Relaxed structures: F-43m ZnS(100) on Pnma YCuS2(101)

8 cells of ZnS(100) on 2 of YCuS2(101), with [011] along [010]; the film is strained by +3.5% and −2.7% in the plane and −0.4% along its normal. The learned potential PET-MAD placed the film on the substrate, for up to three pairs of terminations. DFT then relaxed up to 6 Å on each side of the interface, with the rest of the substrate held and the rest of the film rigid, and the same atoms of each slab alone.

The interface (32 Cu, 120 S, 32 Y and 56 Zn atoms), relaxed in r2SCAN+rVV10:
240
Lattice="7.8602 0 0 0 14.775 0 0 0 53.76" pbc="T T F"
S 2.942 13.543 6.818
S 6.872 13.543 6.818
Cu 2.939 0.883 7.46
Cu 6.869 0.883 7.46
S 2.946 8.019 7.761
S 6.876 8.019 7.761
Cu 0.978 9.18 7.857
Cu 4.908 9.18 7.857
S 0.976 1.746 8.275
S 4.907 1.746 8.275
Y 0.978 13.673 8.513
Y 4.907 13.673 8.513
Y 0.982 6.372 8.867
Y 4.912 6.372 8.867
S 0.982 10.989 9.152
S 4.912 10.989 9.152
S 2.947 4.801 9.618
S 6.877 4.801 9.618
Y 2.942 2.073 10.206
Y 6.872 2.073 10.206
Y 2.947 9.597 10.236
Y 6.877 9.597 10.236
S 2.945 14.127 10.606
S 6.875 14.127 10.606
S 0.982 7.755 11.108
S 4.912 7.755 11.108
Cu 2.952 6.309 11.342
Cu 6.882 6.309 11.342
Cu 0.982 0.026 11.786
Cu 4.912 0.026 11.786
S 0.977 2.325 11.989
S 4.907 2.325 11.989
S 2.948 10.79 12.593
S 6.878 10.79 12.593
Cu 2.948 13.07 12.708
Cu 6.878 13.07 12.708
Cu 0.983 6.803 13.229
Cu 4.913 6.803 13.229
S 2.948 5.438 13.481
S 6.878 5.438 13.481
S 0.983 13.757 13.915
S 4.913 13.757 13.915
Y 0.983 3.638 14.317
Y 4.913 3.638 14.317
Y 0.983 11.002 14.368
Y 4.913 11.002 14.368
S 0.983 8.36 14.899
S 4.913 8.36 14.899
S 2.948 2.145 15.298
S 6.878 2.145 15.298
Y 2.948 14.278 15.829
Y 6.878 14.278 15.829
Y 2.948 6.867 15.88
Y 6.878 6.867 15.88
S 2.948 11.523 16.282
S 6.878 11.523 16.282
S 0.983 5.067 16.716
S 4.913 5.067 16.716
Cu 2.948 3.702 16.967
Cu 6.878 3.702 16.967
Cu 0.983 12.21 17.488
Cu 4.913 12.21 17.488
S 0.983 14.49 17.603
S 4.913 14.49 17.603
S 2.948 8.163 18.242
S 6.878 8.163 18.242
Cu 2.948 10.443 18.357
Cu 6.878 10.443 18.357
Cu 0.983 4.177 18.878
Cu 4.913 4.177 18.878
S 2.948 2.811 19.13
S 6.878 2.811 19.13
S 0.983 11.131 19.563
S 4.913 11.131 19.563
Y 0.983 1.012 19.965
Y 4.913 1.012 19.965
Y 0.983 8.376 20.016
Y 4.913 8.376 20.016
S 0.983 5.734 20.547
S 4.913 5.734 20.547
S 2.948 14.293 20.946
S 6.878 14.293 20.946
Y 2.948 4.24 21.528
Y 6.878 4.24 21.528
Y 2.948 11.652 21.477
Y 6.878 11.652 21.477
S 2.948 8.896 21.931
S 6.878 8.896 21.931
S 0.983 2.441 22.364
S 4.913 2.441 22.364
Cu 2.948 1.076 22.616
Cu 6.878 1.076 22.616
Cu 0.983 9.584 23.137
Cu 4.913 9.584 23.137
S 0.983 11.864 23.252
S 4.913 11.864 23.252
Cu 2.844 7.604 23.912
Cu 6.743 7.613 23.889
S 2.787 5.325 23.987
S 6.758 5.331 23.968
Cu 5 1.738 24.741
Cu 1.082 1.752 24.735
S 3.024 0.401 24.877
S 6.978 0.409 24.876
S 0.885 8.344 25.027
S 4.797 8.337 25.033
Y 1.065 13.264 25.523
Y 5.003 13.311 25.478
Y 4.789 5.601 25.741
Y 0.815 5.704 25.789
S 3.079 11.758 26.326
S 6.912 11.755 26.325
S 5.008 3.046 26.677
S 1.097 3.098 26.66
Y 2.822 9.126 26.798
Y 6.807 9.085 26.794
Y 3.019 1.422 27.468
Y 7.04 1.441 27.456
S 6.699 6.437 27.495
S 2.707 6.425 27.673
S 1.108 14.327 28.021
S 5.047 14.397 28.09
Cu 4.738 7.284 28.192
Cu 3.156 13.022 28.221
Cu 6.949 13.02 28.228
S 0.917 9.967 28.349
S 4.837 9.644 28.398
Zn 1.18 11.819 29.69
Zn 1.71 5.366 29.771
Cu 1.434 8.512 29.882
Zn 5.126 0.913 30.183
Zn 5.3 8.628 30.329
S 3.005 1.284 30.514
S 7.256 1.281 30.466
S 7.478 4.919 30.47
S 3.248 12.246 30.487
S 6.997 12.275 30.525
S 3.696 4.869 30.648
S 7.359 8.435 31.033
S 3.225 8.38 31.103
Zn 7.356 3.138 31.922
Zn 3.125 14.083 31.892
Zn 7.216 14.111 31.904
Zn 3.336 3.087 32.021
Zn 3.262 10.477 32.069
Zn 7.212 10.487 32.081
Zn 7.316 6.454 32.18
Zn 3.388 6.432 32.303
S 5.187 14.126 33.192
S 1.385 2.992 33.316
S 5.359 2.99 33.26
S 5.242 10.448 33.344
S 1.259 14.114 33.277
S 1.316 10.465 33.362
S 1.389 6.618 33.468
S 5.372 6.63 33.46
Zn 1.348 1.163 34.719
Zn 5.284 1.155 34.675
Zn 1.349 8.558 34.713
Zn 5.284 8.561 34.724
Zn 1.345 12.297 34.74
Zn 5.274 12.319 34.698
Zn 1.345 4.769 34.786
Zn 5.284 4.753 34.761
S 3.315 1.157 36.006
S 7.245 1.157 36.006
S 3.315 4.851 36.006
S 7.245 4.851 36.006
S 3.315 8.544 36.006
S 7.245 8.544 36.006
S 3.315 12.238 36.006
S 7.245 12.238 36.006
Zn 3.315 3.003 37.4
Zn 7.245 3.003 37.4
Zn 3.315 6.697 37.4
Zn 7.245 6.697 37.4
Zn 3.315 10.39 37.4
Zn 7.245 10.39 37.4
Zn 3.315 14.084 37.4
Zn 7.245 14.084 37.4
S 1.35 3.004 38.681
S 5.28 3.004 38.681
S 1.35 6.697 38.681
S 5.28 6.697 38.681
S 1.35 10.391 38.681
S 5.28 10.391 38.681
S 1.35 14.085 38.681
S 5.28 14.085 38.681
Zn 1.35 1.156 40.074
Zn 5.28 1.156 40.074
Zn 1.35 4.85 40.074
Zn 5.28 4.85 40.074
Zn 1.35 8.544 40.074
Zn 5.28 8.544 40.074
Zn 1.35 12.237 40.074
Zn 5.28 12.237 40.074
S 3.315 1.157 41.355
S 7.245 1.157 41.355
S 3.315 4.851 41.355
S 7.245 4.851 41.355
S 3.315 8.544 41.355
S 7.245 8.544 41.355
S 3.315 12.238 41.355
S 7.245 12.238 41.355
Zn 3.318 3.003 42.729
Zn 7.249 3.003 42.749
Zn 3.319 6.697 42.749
Zn 7.248 6.697 42.729
Zn 3.318 10.391 42.729
Zn 7.249 10.391 42.749
Zn 3.319 14.085 42.749
Zn 7.248 14.085 42.729
S 1.371 3.003 44.026
S 5.264 3.004 44.025
S 1.334 6.697 44.025
S 5.301 6.697 44.026
S 1.371 10.39 44.026
S 5.264 10.391 44.025
S 1.334 14.085 44.025
S 5.301 14.084 44.026
Zn 1.353 1.156 45.428
Zn 5.284 1.157 45.425
Zn 5.283 4.85 45.428
Zn 1.354 4.85 45.425
Zn 1.353 8.543 45.428
Zn 5.284 8.544 45.425
Zn 1.354 12.238 45.425
Zn 5.283 12.237 45.428
S 3.319 0.917 46.757
S 7.246 1.409 46.761
S 7.249 4.611 46.757
S 3.316 5.102 46.761
S 3.319 8.305 46.757
S 7.246 8.796 46.761
S 7.249 11.998 46.757
S 3.316 12.49 46.761
Zn 3.314 3.01 46.986
Zn 7.244 6.704 46.986
Zn 3.314 10.398 46.986
Zn 7.244 14.091 46.986

The strained slab of F-43m ZnS(100) alone (56 S and 56 Zn atoms), relaxed in r2SCAN+rVV10:
112
Lattice="7.8602 0 0 0 14.775 0 0 0 30.24" pbc="T T F"
Zn 5.284 1.141 6.834
Zn 1.354 4.835 6.834
Zn 5.284 8.529 6.834
Zn 1.354 12.223 6.834
S 3.157 1.142 7.004
S 7.411 1.142 7.003
S 3.481 4.835 7.004
S 7.087 4.835 7.004
S 3.157 8.529 7.005
S 7.411 8.529 7.004
S 3.481 12.223 7.003
S 7.087 12.223 7.004
Zn 3.319 2.989 8.435
Zn 7.249 2.988 8.435
Zn 3.319 6.682 8.435
Zn 7.249 6.683 8.435
Zn 3.319 10.377 8.435
Zn 7.25 10.376 8.435
Zn 3.319 14.07 8.435
Zn 7.249 14.07 8.435
S 1.355 2.995 9.737
S 5.285 2.981 9.737
S 1.355 6.675 9.737
S 5.285 6.689 9.737
S 1.355 10.383 9.737
S 5.285 10.369 9.737
S 1.354 14.063 9.737
S 5.285 14.076 9.737
Zn 1.356 1.141 11.125
Zn 5.286 1.141 11.136
Zn 1.356 4.835 11.136
Zn 5.286 4.835 11.125
Zn 1.356 8.529 11.125
Zn 5.286 8.529 11.136
Zn 1.356 12.223 11.136
Zn 5.286 12.223 11.125
S 3.321 1.141 12.407
S 7.251 1.141 12.407
S 3.321 4.835 12.407
S 7.251 4.835 12.407
S 3.321 8.528 12.407
S 7.251 8.528 12.407
S 3.321 12.222 12.407
S 7.251 12.222 12.407
Zn 3.321 2.987 13.801
Zn 7.251 2.987 13.801
Zn 3.321 6.681 13.801
Zn 7.251 6.681 13.801
Zn 3.321 10.375 13.801
Zn 7.251 10.375 13.801
Zn 3.321 14.068 13.801
Zn 7.251 14.068 13.801
S 1.356 2.988 15.081
S 5.286 2.988 15.081
S 1.356 6.681 15.081
S 5.286 6.681 15.081
S 1.356 10.375 15.081
S 5.286 10.375 15.081
S 1.356 14.069 15.081
S 5.286 14.069 15.081
Zn 1.356 1.14 16.475
Zn 5.286 1.14 16.475
Zn 1.356 4.834 16.475
Zn 5.286 4.834 16.475
Zn 1.356 8.528 16.475
Zn 5.286 8.528 16.475
Zn 1.356 12.222 16.475
Zn 5.286 12.222 16.475
S 3.321 1.141 17.756
S 7.251 1.141 17.756
S 3.321 4.835 17.756
S 7.251 4.835 17.756
S 3.321 8.528 17.756
S 7.251 8.528 17.756
S 3.321 12.222 17.756
S 7.251 12.222 17.756
Zn 3.324 2.987 19.13
Zn 7.254 6.681 19.13
Zn 3.324 10.375 19.13
Zn 7.254 14.069 19.13
Zn 7.255 2.988 19.15
Zn 3.325 6.681 19.15
Zn 7.255 10.375 19.15
Zn 3.325 14.069 19.15
S 1.377 2.987 20.426
S 5.271 2.988 20.426
S 1.341 6.681 20.426
S 5.307 6.681 20.426
S 1.377 10.374 20.426
S 5.271 10.375 20.426
S 1.341 14.069 20.426
S 5.307 14.068 20.426
Zn 1.359 1.14 21.828
Zn 5.29 1.141 21.826
Zn 1.36 4.834 21.826
Zn 5.289 4.834 21.828
Zn 1.359 8.527 21.828
Zn 5.29 8.528 21.826
Zn 1.36 12.222 21.826
Zn 5.289 12.221 21.828
S 3.325 0.901 23.158
S 7.252 1.393 23.161
S 7.255 4.595 23.158
S 3.322 5.087 23.161
S 3.325 8.289 23.158
S 7.252 8.78 23.161
S 7.255 11.983 23.158
S 3.322 12.474 23.161
Zn 3.32 2.994 23.387
Zn 7.25 6.688 23.387
Zn 3.32 10.382 23.387
Zn 7.25 14.075 23.387

The interface (32 Cu, 120 S, 32 Y and 56 Zn atoms), relaxed in r2SCAN+rVV10:
240
Lattice="7.8602 0 0 0 14.775 0 0 0 56" pbc="T T F"
S 2.942 13.543 7.199
S 6.872 13.543 7.199
Cu 2.939 0.883 7.841
Cu 6.869 0.883 7.841
S 2.946 8.019 8.143
S 6.876 8.019 8.143
Cu 0.978 9.18 8.238
Cu 4.908 9.18 8.238
S 0.976 1.746 8.656
S 4.907 1.746 8.656
Y 0.978 13.673 8.894
Y 4.907 13.673 8.894
Y 0.982 6.372 9.248
Y 4.912 6.372 9.248
S 0.982 10.989 9.534
S 4.912 10.989 9.534
S 2.947 4.801 9.999
S 6.877 4.801 9.999
Y 2.942 2.073 10.587
Y 6.872 2.073 10.587
Y 2.947 9.597 10.617
Y 6.877 9.597 10.617
S 2.945 14.127 10.987
S 6.875 14.127 10.987
S 0.982 7.755 11.49
S 4.912 7.755 11.49
Cu 2.952 6.309 11.723
Cu 6.882 6.309 11.723
Cu 0.982 0.026 12.167
Cu 4.912 0.026 12.167
S 0.977 2.325 12.37
S 4.907 2.325 12.37
S 2.948 10.79 12.974
S 6.878 10.79 12.974
Cu 2.948 13.07 13.089
Cu 6.878 13.07 13.089
Cu 0.983 6.803 13.61
Cu 4.913 6.803 13.61
S 2.948 5.438 13.862
S 6.878 5.438 13.862
S 0.983 13.757 14.296
S 4.913 13.757 14.296
Y 0.983 3.638 14.698
Y 4.913 3.638 14.698
Y 0.983 11.002 14.749
Y 4.913 11.002 14.749
S 0.983 8.36 15.28
S 4.913 8.36 15.28
S 2.948 2.145 15.679
S 6.878 2.145 15.679
Y 2.948 14.278 16.21
Y 6.878 14.278 16.21
Y 2.948 6.867 16.261
Y 6.878 6.867 16.261
S 2.948 11.523 16.663
S 6.878 11.523 16.663
S 0.983 5.067 17.097
S 4.913 5.067 17.097
Cu 2.948 3.702 17.349
Cu 6.878 3.702 17.349
Cu 0.983 12.21 17.87
Cu 4.913 12.21 17.87
S 0.983 14.49 17.984
S 4.913 14.49 17.984
S 2.948 8.163 18.623
S 6.878 8.163 18.623
Cu 2.948 10.443 18.738
Cu 6.878 10.443 18.738
Cu 0.983 4.177 19.259
Cu 4.913 4.177 19.259
S 2.948 2.811 19.511
S 6.878 2.811 19.511
S 0.983 11.131 19.944
S 4.913 11.131 19.944
Y 0.983 1.012 20.346
Y 4.913 1.012 20.346
Y 0.983 8.376 20.397
Y 4.913 8.376 20.397
S 0.983 5.734 20.928
S 4.913 5.734 20.928
S 2.948 14.293 21.328
S 6.878 14.293 21.328
Y 2.948 4.24 21.91
Y 6.878 4.24 21.91
Y 2.948 11.652 21.858
Y 6.878 11.652 21.858
S 2.948 8.896 22.312
S 6.878 8.896 22.312
S 0.983 2.441 22.745
S 4.913 2.441 22.745
Cu 2.948 1.076 22.997
Cu 6.878 1.076 22.997
Cu 0.983 9.584 23.518
Cu 4.913 9.584 23.518
S 0.983 11.864 23.633
S 4.913 11.864 23.633
S 2.981 5.725 24.097
S 6.89 5.744 24.092
Cu 2.991 8.014 24.491
Cu 6.867 8.028 24.492
Cu 0.97 1.476 24.867
Cu 4.911 1.554 24.934
S 2.922 0.225 25.252
S 6.896 0.219 25.275
S 1.026 8.595 25.707
Y 1.01 5.797 25.838
S 4.916 8.555 25.751
Y 4.936 5.75 25.859
Y 4.963 13.198 25.851
Y 1.019 13.05 26.079
S 0.836 3.156 26.393
S 6.806 11.453 26.545
S 4.879 3.114 26.609
S 3.127 11.625 26.869
Y 2.788 1.772 27.558
Y 6.891 1.635 27.695
S 6.947 6.239 27.68
S 2.935 6.138 27.766
Y 2.886 8.979 27.778
Y 6.99 9.004 27.757
Cu 3.76 13.054 28.469
Cu 7.208 12.321 28.622
S 0.698 14.201 28.556
Cu 4.933 6.408 28.779
S 4.68 0.394 28.86
Cu 0.983 5.962 28.971
S 0.955 10.727 29.05
S 4.952 8.605 29.647
S 0.921 2.278 29.681
S 1.016 8.156 29.739
S 5.308 12.174 29.896
S 5.468 4.612 30.067
Zn 7.772 4.183 30.497
Zn 0.996 0.17 30.842
Zn 4.993 14.124 31.042
Zn 1.053 10.156 31.245
Zn 5.02 10.373 31.201
Zn 5.101 6.665 31.259
Zn 1.1 6.458 31.371
Zn 4.88 3.397 31.863
S 2.942 14.286 32.208
S 7.016 14.331 32.271
S 3.021 10.466 32.424
S 2.814 3.118 32.499
S 3.107 6.757 32.496
S 6.995 10.456 32.487
S 7.005 3.151 32.608
S 6.996 6.831 32.596
Zn 2.994 12.444 33.712
Zn 6.993 12.45 33.724
Zn 3.042 1.258 33.8
Zn 7.013 1.228 33.881
Zn 3.015 4.893 33.908
Zn 3.064 8.648 33.855
Zn 6.95 4.974 33.983
Zn 7 8.693 33.957
S 4.994 12.386 35.034
S 5.008 1.266 35.113
S 1.07 12.377 35.079
S 1.103 1.26 35.152
S 1.072 4.986 35.184
S 4.972 4.979 35.185
S 1.122 8.667 35.158
S 5.007 8.672 35.152
Zn 1.078 3.128 36.528
Zn 5.008 3.128 36.528
Zn 1.078 6.822 36.528
Zn 5.008 6.822 36.528
Zn 1.078 10.516 36.528
Zn 5.008 10.516 36.528
Zn 1.078 14.21 36.528
Zn 5.008 14.21 36.528
S 3.043 3.129 37.808
S 6.973 3.129 37.808
S 3.043 6.823 37.808
S 6.973 6.823 37.808
S 3.043 10.517 37.808
S 6.973 10.517 37.808
S 3.043 14.21 37.808
S 6.973 14.21 37.808
Zn 3.043 1.282 39.202
Zn 6.973 1.282 39.202
Zn 3.043 4.975 39.202
Zn 6.973 4.975 39.202
Zn 3.043 8.669 39.202
Zn 6.973 8.669 39.202
Zn 3.043 12.363 39.202
Zn 6.973 12.363 39.202
S 1.078 1.282 40.483
S 5.008 1.282 40.483
S 1.078 4.976 40.483
S 5.008 4.976 40.483
S 1.078 8.67 40.483
S 5.008 8.67 40.483
S 1.078 12.363 40.483
S 5.008 12.363 40.483
Zn 1.078 3.128 41.877
Zn 5.008 3.128 41.877
Zn 1.078 6.822 41.877
Zn 5.008 6.822 41.877
Zn 1.078 10.516 41.877
Zn 5.008 10.516 41.877
Zn 1.078 14.21 41.877
Zn 5.008 14.21 41.877
S 3.043 3.131 43.134
S 6.973 6.824 43.134
S 3.043 10.518 43.134
S 6.973 14.212 43.134
S 6.973 3.129 43.17
S 3.043 6.823 43.17
S 6.973 10.517 43.17
S 3.043 14.21 43.17
Zn 3.045 1.314 44.543
Zn 6.975 1.251 44.546
Zn 3.045 4.945 44.546
Zn 6.975 5.008 44.543
Zn 6.975 8.639 44.546
Zn 3.045 8.701 44.543
Zn 3.045 12.332 44.546
Zn 6.975 12.395 44.543
S 1.081 1.283 45.839
S 5.008 1.285 45.838
S 1.078 4.979 45.838
S 5.011 4.977 45.839
S 1.081 8.671 45.839
S 5.008 8.672 45.838
S 1.078 12.366 45.838
S 5.011 12.364 45.839
Zn 0.576 3.133 47.134
Zn 5.508 3.131 47.14
Zn 1.578 6.824 47.14
Zn 4.506 6.826 47.134
Zn 0.576 10.52 47.134
Zn 5.508 10.518 47.14
Zn 1.578 14.212 47.14
Zn 4.506 14.214 47.134
S 6.975 3.128 48.731
S 3.045 6.822 48.731
S 6.975 10.516 48.731
S 3.045 14.21 48.731

The strained slab of F-43m ZnS(100) alone (56 S and 56 Zn atoms), relaxed in r2SCAN+rVV10:
112
Lattice="7.8602 0 0 0 14.775 0 0 0 33.6" pbc="T T F"
S 1.075 1.209 7.226
S 5.005 4.902 7.226
S 1.075 8.596 7.227
S 5.005 12.29 7.226
Zn 1.076 2.634 8.861
Zn 5.005 3.477 8.862
Zn 5.006 6.327 8.861
Zn 1.075 7.171 8.862
Zn 1.076 10.022 8.862
Zn 5.005 10.866 8.862
Zn 5.005 13.716 8.861
Zn 1.075 14.559 8.862
S 3.04 3.056 10.076
S 6.971 3.056 10.076
S 3.041 6.75 10.076
S 6.97 6.75 10.076
S 3.04 10.444 10.076
S 6.971 10.444 10.076
S 3.041 14.138 10.076
S 6.97 14.138 10.076
Zn 3.062 1.21 11.48
Zn 6.951 1.209 11.48
Zn 3.021 4.903 11.48
Zn 6.992 4.903 11.48
Zn 3.062 8.597 11.48
Zn 6.952 8.597 11.48
Zn 3.021 12.291 11.48
Zn 6.992 12.291 11.48
S 1.077 1.208 12.75
S 5.007 1.209 12.764
S 1.077 4.902 12.764
S 5.007 4.902 12.751
S 1.077 8.596 12.751
S 5.007 8.596 12.764
S 1.077 12.29 12.764
S 5.007 12.29 12.751
Zn 1.079 3.055 14.149
Zn 5.009 3.055 14.149
Zn 1.079 6.749 14.149
Zn 5.009 6.749 14.149
Zn 1.079 10.443 14.149
Zn 5.009 10.443 14.149
Zn 1.079 14.136 14.149
Zn 5.009 14.136 14.149
S 3.044 3.056 15.43
S 6.974 3.056 15.43
S 3.044 6.75 15.43
S 6.974 6.75 15.43
S 3.044 10.443 15.43
S 6.974 10.443 15.43
S 3.044 14.137 15.43
S 6.974 14.137 15.43
Zn 3.044 1.208 16.824
Zn 6.974 1.208 16.824
Zn 3.044 4.902 16.824
Zn 6.974 4.902 16.824
Zn 3.044 8.596 16.824
Zn 6.974 8.596 16.824
Zn 3.044 12.29 16.824
Zn 6.974 12.29 16.824
S 1.079 1.209 18.105
S 5.009 1.209 18.105
S 1.079 4.903 18.105
S 5.009 4.903 18.105
S 1.079 8.596 18.105
S 5.009 8.596 18.105
S 1.079 12.29 18.105
S 5.009 12.29 18.105
Zn 1.079 3.055 19.498
Zn 5.009 3.055 19.498
Zn 1.079 6.749 19.498
Zn 5.009 6.749 19.498
Zn 1.079 10.443 19.498
Zn 5.009 10.443 19.498
Zn 1.079 14.136 19.498
Zn 5.009 14.136 19.498
S 3.044 3.057 20.756
S 6.974 3.056 20.792
S 3.044 6.75 20.792
S 6.974 6.751 20.756
S 3.044 10.445 20.756
S 6.974 10.443 20.792
S 3.044 14.137 20.792
S 6.974 14.138 20.756
Zn 3.045 1.24 22.164
Zn 6.976 1.178 22.168
Zn 3.046 4.872 22.168
Zn 6.976 4.934 22.164
Zn 3.045 8.628 22.164
Zn 6.976 8.565 22.168
Zn 3.046 12.259 22.168
Zn 6.976 12.322 22.164
S 1.082 1.21 23.46
S 5.009 1.212 23.459
S 1.079 4.905 23.459
S 5.012 4.904 23.46
S 1.082 8.598 23.46
S 5.009 8.599 23.459
S 1.079 12.293 23.459
S 5.012 12.291 23.46
Zn 0.577 3.059 24.756
Zn 5.509 3.057 24.762
Zn 1.579 6.751 24.762
Zn 4.507 6.753 24.756
Zn 0.577 10.447 24.756
Zn 5.509 10.445 24.762
Zn 1.579 14.139 24.762
Zn 4.507 14.141 24.756
S 6.976 3.055 26.352
S 3.046 6.749 26.352
S 6.976 10.443 26.352
S 3.046 14.136 26.352
